Relaxed structures from a DFT study of the reaction AsH3(g) → AsH2* + H* (dissociative adsorption; AsH2 goes to the Si atom and H to the Ge atom) at the two atoms of one dimer (bare Ge and bare Si) on clean Ge(001)-2×1

They can include metastable forms and reference structures, such as a clean host or a free molecule. Learned potentials proposed many of the starting structures, and made any amorphous part.

A slab (Ge111H32Si), relaxed in r2SCAN+rVV10 with the first 64 atoms held:
144
Lattice="16.001 0 0 0 16.001 0 0 0 22.5" pbc="T T F"
H 2 0.829 6
H 6 0.829 6
H 10.001 0.829 6
H 14.001 0.829 6
H 2 3.171 6
H 6 3.171 6
H 10.001 3.171 6
H 14.001 3.171 6
H 2 4.829 6
H 6 4.829 6
H 10.001 4.829 6
H 14.001 4.829 6
H 2 7.171 6
H 6 7.171 6
H 10.001 7.171 6
H 14.001 7.171 6
H 2 8.83 6
H 6 8.83 6
H 10.001 8.83 6
H 14.001 8.83 6
H 2 11.172 6
H 6 11.172 6
H 10.001 11.172 6
H 14.001 11.172 6
H 2 12.83 6
H 6 12.83 6
H 10.001 12.83 6
H 14.001 12.83 6
H 2 15.172 6
H 6 15.172 6
H 10.001 15.172 6
H 14.001 15.172 6
Ge 2 2 7
Ge 6 2 7
Ge 10.001 2 7
Ge 14.001 2 7
Ge 2 6 7
Ge 6 6 7
Ge 10.001 6 7
Ge 14.001 6 7
Ge 2 10.001 7
Ge 6 10.001 7
Ge 10.001 10.001 7
Ge 14.001 10.001 7
Ge 2 14.001 7
Ge 6 14.001 7
Ge 10.001 14.001 7
Ge 14.001 14.001 7
Ge 0 2 8.414
Ge 4 2 8.414
Ge 8.001 2 8.414
Ge 12.001 2 8.414
Ge 0 6 8.414
Ge 4 6 8.414
Ge 8.001 6 8.414
Ge 12.001 6 8.414
Ge 0 10.001 8.414
Ge 4 10.001 8.414
Ge 8.001 10.001 8.414
Ge 12.001 10.001 8.414
Ge 0 14.001 8.414
Ge 4 14.001 8.414
Ge 8.001 14.001 8.414
Ge 12.001 14.001 8.414
Ge 4.013 0 9.825
Ge 7.937 0 9.824
Ge 12.014 0 9.825
Ge 15.936 0 9.824
Ge 4.066 4.001 9.823
Ge 7.989 4 9.825
Ge 12.068 4 9.821
Ge 15.987 4.001 9.826
Ge 4.012 8 9.825
Ge 7.935 8 9.821
Ge 12.013 8 9.825
Ge 15.938 8.001 9.822
Ge 4.066 12 9.824
Ge 7.99 12.001 9.825
Ge 12.068 12.001 9.821
Ge 15.987 12.001 9.826
Ge 1.967 0.001 11.144
Ge 9.968 -0.001 11.145
Ge 2.034 4.003 11.143
Ge 10.038 4.001 11.139
Ge 1.966 8.001 11.144
Ge 9.963 7.999 11.14
Ge 2.034 12.003 11.143
Ge 10.038 12 11.14
Ge 5.97 0 11.33
Ge 13.97 0 11.331
Ge 6.033 4.001 11.331
Ge 14.03 4.002 11.332
Ge 5.969 8 11.329
Ge 13.972 8.001 11.326
Ge 6.033 11.999 11.331
Ge 14.03 11.999 11.332
Ge 2 2.003 12.531
Ge 10.003 2.002 12.53
Ge 1.998 6.001 12.535
Ge 10.005 5.999 12.529
Ge 1.999 10.003 12.531
Ge 10.004 10 12.528
Ge 2 14.002 12.534
Ge 10.002 13.999 12.533
Ge 6.001 2 12.791
Ge 13.999 2.001 12.791
Ge 6 6.002 12.791
Ge 13.997 6.004 12.79
Ge 5.999 9.998 12.793
Ge 13.997 9.996 12.791
Ge 6.001 14 12.79
Ge 13.999 14 12.791
Ge 0.086 1.87 14.126
Ge 8.09 1.871 14.125
Ge 3.912 2.129 14.126
Ge 11.912 2.138 14.129
Ge 3.913 5.87 14.13
Ge 11.914 5.914 14.141
Ge 0.083 6.128 14.128
Ge 8.093 6.126 14.121
Ge 0.085 9.869 14.126
Ge 8.094 9.873 14.121
Ge 3.91 10.128 14.126
Ge 11.913 10.09 14.142
Ge 3.915 13.87 14.128
Ge 11.914 13.865 14.132
Ge 0.086 14.128 14.128
Ge 8.088 14.128 14.126
Si 10.996 8.002 14.826
Ge 11.016 0.001 14.913
Ge 0.986 3.999 14.914
Ge 8.987 4 14.916
Ge 3.009 7.998 14.914
Ge 0.985 11.998 14.915
Ge 8.988 11.999 14.918
Ge 3.014 15.999 14.914
Ge 0.623 -0.001 15.74
Ge 8.626 -0.001 15.737
Ge 3.377 3.998 15.741
Ge 11.38 4.019 15.743
Ge 0.621 7.999 15.741
Ge 8.702 8 15.702
Ge 3.377 11.998 15.741
Ge 11.38 11.983 15.744

A slab (Ge111H32Si), relaxed in r2SCAN+rVV10 with the first 64 atoms held:
144
Lattice="16.001 0 0 0 16.001 0 0 0 22.5" pbc="T T F"
H 2 0.829 6
H 6 0.829 6
H 10.001 0.829 6
H 14.001 0.829 6
H 2 3.171 6
H 6 3.171 6
H 10.001 3.171 6
H 14.001 3.171 6
H 2 4.829 6
H 6 4.829 6
H 10.001 4.829 6
H 14.001 4.829 6
H 2 7.171 6
H 6 7.171 6
H 10.001 7.171 6
H 14.001 7.171 6
H 2 8.83 6
H 6 8.83 6
H 10.001 8.83 6
H 14.001 8.83 6
H 2 11.172 6
H 6 11.172 6
H 10.001 11.172 6
H 14.001 11.172 6
H 2 12.83 6
H 6 12.83 6
H 10.001 12.83 6
H 14.001 12.83 6
H 2 15.172 6
H 6 15.172 6
H 10.001 15.172 6
H 14.001 15.172 6
Ge 2 2 7
Ge 6 2 7
Ge 10.001 2 7
Ge 14.001 2 7
Ge 2 6 7
Ge 6 6 7
Ge 10.001 6 7
Ge 14.001 6 7
Ge 2 10.001 7
Ge 6 10.001 7
Ge 10.001 10.001 7
Ge 14.001 10.001 7
Ge 2 14.001 7
Ge 6 14.001 7
Ge 10.001 14.001 7
Ge 14.001 14.001 7
Ge 0 2 8.414
Ge 4 2 8.414
Ge 8.001 2 8.414
Ge 12.001 2 8.414
Ge 0 6 8.414
Ge 4 6 8.414
Ge 8.001 6 8.414
Ge 12.001 6 8.414
Ge 0 10.001 8.414
Ge 4 10.001 8.414
Ge 8.001 10.001 8.414
Ge 12.001 10.001 8.414
Ge 0 14.001 8.414
Ge 4 14.001 8.414
Ge 8.001 14.001 8.414
Ge 12.001 14.001 8.414
Ge 4.064 0 9.824
Ge 7.988 0 9.825
Ge 12.062 0 9.824
Ge 15.988 0 9.825
Ge 4.013 4.001 9.826
Ge 7.933 3.999 9.82
Ge 12.015 3.998 9.821
Ge 15.937 4.002 9.825
Ge 4.066 8 9.826
Ge 7.99 8.001 9.827
Ge 12.061 8 9.825
Ge 15.991 8.001 9.825
Ge 4.013 12 9.826
Ge 7.933 12.003 9.82
Ge 12.015 12.002 9.82
Ge 15.937 12 9.825
Ge 2.032 0.001 11.145
Ge 10.032 -0.001 11.147
Ge 1.967 4.001 11.145
Ge 9.967 3.988 11.129
Ge 2.035 8.001 11.147
Ge 1.967 12 11.145
Ge 9.968 12.009 11.129
Ge 10.033 7.999 11.154
Ge 6.031 0 11.33
Ge 14.03 0 11.331
Ge 5.971 4.003 11.333
Ge 13.968 4.002 11.332
Ge 6.035 8.001 11.335
Ge 14.031 8.001 11.326
Ge 5.971 12 11.333
Ge 13.968 12 11.332
Ge 1.999 2.001 12.535
Ge 9.998 2 12.533
Ge 2.001 6 12.535
Ge 9.996 5.978 12.52
Ge 2.002 10.001 12.537
Ge 9.994 10.02 12.522
Ge 2 14.001 12.533
Ge 9.998 13.997 12.529
Ge 6 2.001 12.791
Ge 14 2.001 12.791
Ge 6.007 6.001 12.8
Ge 14.006 6.006 12.794
Ge 6.007 10.001 12.799
Ge 14.005 9.996 12.792
Ge 6.001 14.001 12.792
Ge 14 14.001 12.793
Ge 3.913 1.873 14.128
Ge 11.91 1.881 14.126
Ge 0.086 2.127 14.129
Ge 8.087 2.133 14.13
Ge 0.091 5.87 14.133
Ge 8.102 5.857 14.132
Ge 3.914 6.132 14.131
Ge 11.906 6.13 14.114
Ge 3.916 9.874 14.132
Ge 11.906 9.876 14.114
Ge 0.089 10.128 14.133
Ge 8.099 10.147 14.134
Ge 0.088 13.869 14.128
Ge 8.09 13.871 14.128
Ge 3.912 14.132 14.128
Ge 11.909 14.126 14.125
Ge 8.99 0.003 14.908
Ge 3.014 4.002 14.917
Ge 11.01 4.006 14.936
Ge 0.99 7.999 14.919
Ge 9.019 8.003 14.869
Ge 3.014 12.003 14.917
Ge 11.013 12 14.938
Ge 0.986 15.999 14.914
Si 11.321 8.004 15.564
Ge 3.376 0.002 15.741
Ge 11.378 0.003 15.737
Ge 0.623 3.997 15.745
Ge 3.379 8.003 15.745
Ge 0.623 12.001 15.743
Ge 8.616 3.995 15.757
Ge 8.617 12.009 15.758

A slab (Ge111H32Si), relaxed in r2SCAN+rVV10 with the first 64 atoms held:
144
Lattice="16.001 0 0 0 16.001 0 0 0 25" pbc="T T F"
H 2 0.829 6
H 6 0.829 6
H 10.001 0.829 6
H 14.001 0.829 6
H 2 3.171 6
H 6 3.171 6
H 10.001 3.171 6
H 14.001 3.171 6
H 2 4.829 6
H 6 4.829 6
H 10.001 4.829 6
H 14.001 4.829 6
H 2 7.171 6
H 6 7.171 6
H 10.001 7.171 6
H 14.001 7.171 6
H 2 8.83 6
H 6 8.83 6
H 10.001 8.83 6
H 14.001 8.83 6
H 2 11.172 6
H 6 11.172 6
H 10.001 11.172 6
H 14.001 11.172 6
H 2 12.83 6
H 6 12.83 6
H 10.001 12.83 6
H 14.001 12.83 6
H 2 15.172 6
H 6 15.172 6
H 10.001 15.172 6
H 14.001 15.172 6
Ge 2 2 7
Ge 6 2 7
Ge 10.001 2 7
Ge 14.001 2 7
Ge 2 6 7
Ge 6 6 7
Ge 10.001 6 7
Ge 14.001 6 7
Ge 2 10.001 7
Ge 6 10.001 7
Ge 10.001 10.001 7
Ge 14.001 10.001 7
Ge 2 14.001 7
Ge 6 14.001 7
Ge 10.001 14.001 7
Ge 14.001 14.001 7
Ge 0 2 8.414
Ge 4 2 8.414
Ge 8.001 2 8.414
Ge 12.001 2 8.414
Ge 0 6 8.414
Ge 4 6 8.414
Ge 8.001 6 8.414
Ge 12.001 6 8.414
Ge 0 10.001 8.414
Ge 4 10.001 8.414
Ge 8.001 10.001 8.414
Ge 12.001 10.001 8.414
Ge 0 14.001 8.414
Ge 4 14.001 8.414
Ge 8.001 14.001 8.414
Ge 12.001 14.001 8.414
Ge 4.013 0 9.825
Ge 7.936 0 9.824
Ge 12.013 -0.001 9.825
Ge 15.936 0 9.824
Ge 4.065 4.001 9.824
Ge 7.989 4.001 9.825
Ge 12.068 3.999 9.821
Ge 15.988 4.001 9.826
Ge 4.011 8 9.825
Ge 7.933 8 9.821
Ge 12.012 8 9.825
Ge 15.937 8.001 9.822
Ge 4.065 12 9.824
Ge 7.989 12.001 9.825
Ge 12.068 12.001 9.821
Ge 15.987 12.001 9.826
Ge 1.966 0.002 11.144
Ge 9.967 -0.001 11.145
Ge 2.034 4.003 11.144
Ge 10.038 3.999 11.138
Ge 1.966 8.001 11.145
Ge 9.962 8 11.14
Ge 2.034 12.003 11.144
Ge 10.038 12.004 11.139
Ge 5.969 0 11.33
Ge 13.969 0 11.33
Ge 6.033 4.001 11.331
Ge 14.031 4.002 11.332
Ge 5.968 8 11.329
Ge 13.972 8 11.327
Ge 6.033 11.999 11.332
Ge 14.03 11.998 11.333
Ge 1.999 2.003 12.532
Ge 10.003 2.002 12.531
Ge 1.998 6.002 12.536
Ge 10.002 5.997 12.527
Ge 1.999 10.003 12.531
Ge 10 10.004 12.525
Ge 2 14.003 12.535
Ge 10.002 13.999 12.536
Ge 6 2 12.792
Ge 13.999 2 12.792
Ge 5.998 6.003 12.792
Ge 13.997 6.005 12.791
Ge 5.998 9.997 12.793
Ge 13.996 9.996 12.792
Ge 6 14 12.79
Ge 13.999 14 12.791
Ge 0.086 1.869 14.127
Ge 8.089 1.87 14.125
Ge 3.911 2.127 14.126
Ge 11.913 2.136 14.129
Ge 3.913 5.868 14.131
Ge 11.912 5.912 14.14
Ge 0.083 6.127 14.13
Ge 8.092 6.125 14.122
Ge 0.085 9.868 14.127
Ge 8.093 9.875 14.121
Ge 3.909 10.127 14.128
Ge 11.91 10.091 14.138
Ge 3.914 13.868 14.13
Ge 11.915 13.864 14.133
Ge 0.085 14.128 14.128
Ge 8.087 14.13 14.128
Si 10.999 8.001 14.824
Ge 11.016 -0.001 14.914
Ge 0.983 3.998 14.916
Ge 8.986 4 14.916
Ge 3.011 7.996 14.915
Ge 0.983 11.998 14.914
Ge 8.985 12.001 14.919
Ge 3.013 15.997 14.913
Ge 8.626 0 15.739
Ge 3.375 3.996 15.743
Ge 11.38 4.018 15.742
Ge 0.621 7.998 15.742
Ge 8.704 8.001 15.7
Ge 3.375 11.997 15.743
Ge 11.38 11.983 15.744
Ge 0.623 15.999 15.741

A slab (AsGe111H35Si), relaxed in r2SCAN+rVV10 with the first 64 atoms held:
148
Lattice="16.001 0 0 0 16.001 0 0 0 25" pbc="T T F"
H 2 0.829 6
H 6 0.829 6
H 10.001 0.829 6
H 14.001 0.829 6
H 2 3.171 6
H 6 3.171 6
H 10.001 3.171 6
H 14.001 3.171 6
H 2 4.829 6
H 6 4.829 6
H 10.001 4.829 6
H 14.001 4.829 6
H 2 7.171 6
H 6 7.171 6
H 10.001 7.171 6
H 14.001 7.171 6
H 2 8.83 6
H 6 8.83 6
H 10.001 8.83 6
H 14.001 8.83 6
H 2 11.172 6
H 6 11.172 6
H 10.001 11.172 6
H 14.001 11.172 6
H 2 12.83 6
H 6 12.83 6
H 10.001 12.83 6
H 14.001 12.83 6
H 2 15.172 6
H 6 15.172 6
H 10.001 15.172 6
H 14.001 15.172 6
Ge 2 2 7
Ge 6 2 7
Ge 10.001 2 7
Ge 14.001 2 7
Ge 2 6 7
Ge 6 6 7
Ge 10.001 6 7
Ge 14.001 6 7
Ge 2 10.001 7
Ge 6 10.001 7
Ge 10.001 10.001 7
Ge 14.001 10.001 7
Ge 2 14.001 7
Ge 6 14.001 7
Ge 10.001 14.001 7
Ge 14.001 14.001 7
Ge 0 2 8.414
Ge 4 2 8.414
Ge 8.001 2 8.414
Ge 12.001 2 8.414
Ge 0 6 8.414
Ge 4 6 8.414
Ge 8.001 6 8.414
Ge 12.001 6 8.414
Ge 0 10.001 8.414
Ge 4 10.001 8.414
Ge 8.001 10.001 8.414
Ge 12.001 10.001 8.414
Ge 0 14.001 8.414
Ge 4 14.001 8.414
Ge 8.001 14.001 8.414
Ge 12.001 14.001 8.414
Ge 4.017 0 9.826
Ge 7.941 0 9.826
Ge 12.012 0 9.824
Ge 15.937 0 9.825
Ge 4.066 4.001 9.827
Ge 7.983 3.997 9.821
Ge 12.059 3.999 9.823
Ge 15.986 4.001 9.826
Ge 4.018 8 9.826
Ge 7.939 8.001 9.82
Ge 12.012 8 9.822
Ge 15.94 8.001 9.821
Ge 4.067 11.999 9.828
Ge 7.984 12.004 9.821
Ge 12.059 12.001 9.823
Ge 15.987 12.001 9.826
Ge 1.969 0.001 11.144
Ge 2.032 4.001 11.146
Ge 10.022 3.995 11.138
Ge 1.97 8 11.141
Ge 9.967 8 11.14
Ge 2.033 12.002 11.146
Ge 10.023 12.007 11.139
Ge 9.972 -0.001 11.151
Ge 5.974 0 11.334
Ge 13.969 0 11.33
Ge 6.035 4.004 11.337
Ge 14.027 4 11.329
Ge 5.976 8 11.33
Ge 13.974 8 11.321
Ge 6.036 11.996 11.337
Ge 14.027 12 11.329
Ge 2.003 2.001 12.534
Ge 10.005 2 12.535
Ge 2.004 6.003 12.535
Ge 10.003 5.989 12.51
Ge 2.005 9.998 12.532
Ge 10.004 10.011 12.509
Ge 2.003 14.003 12.535
Ge 10.005 14.001 12.539
Ge 6.009 2 12.797
Ge 14 2.001 12.792
Ge 6.022 6.008 12.801
Ge 13.995 6.004 12.784
Ge 6.022 9.992 12.802
Ge 13.996 9.997 12.785
Ge 6.009 14 12.795
Ge 14 13.999 12.79
Ge 0.087 1.868 14.127
Ge 8.099 1.871 14.136
Ge 3.916 2.128 14.127
Ge 11.915 2.137 14.133
Ge 3.92 5.87 14.128
Ge 11.883 5.912 14.078
Ge 0.083 6.125 14.122
Ge 8.123 6.145 14.134
Ge 0.084 9.873 14.12
Ge 8.124 9.856 14.133
Ge 3.918 10.128 14.127
Ge 11.882 10.091 14.078
Ge 3.918 13.872 14.129
Ge 11.918 13.866 14.136
Ge 0.086 14.129 14.127
Ge 8.097 14.129 14.139
Ge 3.015 -0.001 14.917
Ge 11.016 0 14.925
Ge 0.988 3.997 14.913
Ge 9.004 4.006 14.904
Ge 3.021 7.999 14.925
Ge 0.986 12.001 14.912
Ge 9.003 11.995 14.905
Si 11.127 8.002 15.037
Ge 8.628 0 15.746
Ge 3.377 4 15.738
Ge 11.388 4.037 15.713
Ge 0.623 7.999 15.726
Ge 3.374 11.999 15.738
Ge 11.388 11.965 15.713
Ge 0.623 15.999 15.738
Ge 8.711 8.001 15.766
H 13.897 8.005 16.901
As 12.401 7.995 17.098
H 12.247 6.828 18.028
H 12.236 9.14 18.054

A slab (AsGe111H35Si), relaxed in r2SCAN+rVV10 with the first 64 atoms held:
148
Lattice="16.001 0 0 0 16.001 0 0 0 25" pbc="T T F"
H 2 0.829 6
H 6 0.829 6
H 10.001 0.829 6
H 14.001 0.829 6
H 2 3.171 6
H 6 3.171 6
H 10.001 3.171 6
H 14.001 3.171 6
H 2 4.829 6
H 6 4.829 6
H 10.001 4.829 6
H 14.001 4.829 6
H 2 7.171 6
H 6 7.171 6
H 10.001 7.171 6
H 14.001 7.171 6
H 2 8.83 6
H 6 8.83 6
H 10.001 8.83 6
H 14.001 8.83 6
H 2 11.172 6
H 6 11.172 6
H 10.001 11.172 6
H 14.001 11.172 6
H 2 12.83 6
H 6 12.83 6
H 10.001 12.83 6
H 14.001 12.83 6
H 2 15.172 6
H 6 15.172 6
H 10.001 15.172 6
H 14.001 15.172 6
Ge 2 2 7
Ge 6 2 7
Ge 10.001 2 7
Ge 14.001 2 7
Ge 2 6 7
Ge 6 6 7
Ge 10.001 6 7
Ge 14.001 6 7
Ge 2 10.001 7
Ge 6 10.001 7
Ge 10.001 10.001 7
Ge 14.001 10.001 7
Ge 2 14.001 7
Ge 6 14.001 7
Ge 10.001 14.001 7
Ge 14.001 14.001 7
Ge 0 2 8.414
Ge 4 2 8.414
Ge 8.001 2 8.414
Ge 12.001 2 8.414
Ge 0 6 8.414
Ge 4 6 8.414
Ge 8.001 6 8.414
Ge 12.001 6 8.414
Ge 0 10.001 8.414
Ge 4 10.001 8.414
Ge 8.001 10.001 8.414
Ge 12.001 10.001 8.414
Ge 0 14.001 8.414
Ge 4 14.001 8.414
Ge 8.001 14.001 8.414
Ge 12.001 14.001 8.414
Ge 4.014 0 9.824
Ge 7.946 0 9.826
Ge 12.019 0.003 9.821
Ge 15.936 -0.001 9.826
Ge 4.065 4.001 9.824
Ge 7.991 4.001 9.824
Ge 12.064 3.999 9.822
Ge 15.985 4.001 9.827
Ge 4.013 8 9.825
Ge 7.942 8 9.822
Ge 12.018 7.997 9.821
Ge 15.937 8.002 9.824
Ge 4.063 12 9.822
Ge 7.991 12.001 9.823
Ge 12.062 12.002 9.821
Ge 15.982 12.001 9.827
Ge 1.968 0.002 11.145
Ge 9.982 0.002 11.144
Ge 2.032 4.002 11.143
Ge 10.035 4.001 11.144
Ge 1.967 8.001 11.145
Ge 9.977 7.997 11.139
Ge 2.03 12.003 11.14
Ge 10.035 12.001 11.142
Ge 5.973 0.001 11.326
Ge 6.034 4.001 11.33
Ge 14.026 4.002 11.334
Ge 5.972 7.999 11.325
Ge 13.969 8.003 11.331
Ge 6.03 11.999 11.324
Ge 14.022 11.999 11.333
Ge 13.967 15.999 11.335
Ge 1.997 2.003 12.533
Ge 10.001 2.003 12.533
Ge 1.996 6.001 12.536
Ge 10.004 5.999 12.532
Ge 1.994 10.006 12.531
Ge 9.997 9.992 12.512
Ge 1.994 13.999 12.534
Ge 9.996 14.009 12.52
Ge 6.001 2 12.79
Ge 13.991 2.001 12.795
Ge 6 6.003 12.79
Ge 13.989 6.005 12.793
Ge 6.001 9.997 12.784
Ge 13.974 10.001 12.798
Ge 6.001 14 12.781
Ge 13.976 13.996 12.798
Ge 0.081 1.871 14.127
Ge 8.086 1.869 14.128
Ge 3.913 2.13 14.125
Ge 11.904 2.136 14.138
Ge 3.914 5.87 14.128
Ge 0.079 6.126 14.128
Ge 8.09 6.126 14.124
Ge 0.075 9.866 14.124
Ge 8.115 9.876 14.068
Ge 3.913 10.123 14.12
Ge 11.883 10.103 14.15
Ge 11.885 13.85 14.143
Ge 3.916 13.876 14.12
Ge 0.076 14.129 14.125
Ge 8.109 14.127 14.075
Ge 11.907 5.91 14.151
Si 10.985 8.003 14.817
Ge 3.012 0.002 14.913
Ge 0.983 3.998 14.917
Ge 8.984 3.999 14.924
Ge 3.008 7.996 14.914
Ge 0.968 11.997 14.922
Ge 11 15.997 14.905
Ge 8.877 12.001 15.077
Ge 3.375 3.999 15.74
Ge 11.376 4.016 15.749
Ge 0.62 7.998 15.737
Ge 8.694 8.018 15.674
Ge 3.369 12 15.719
Ge 0.622 15.999 15.737
Ge 8.614 15.981 15.713
Ge 11.366 11.981 15.795
H 5.977 12.003 16.888
As 7.464 11.965 17.168
H 7.527 10.764 18.067
H 7.565 13.061 18.19
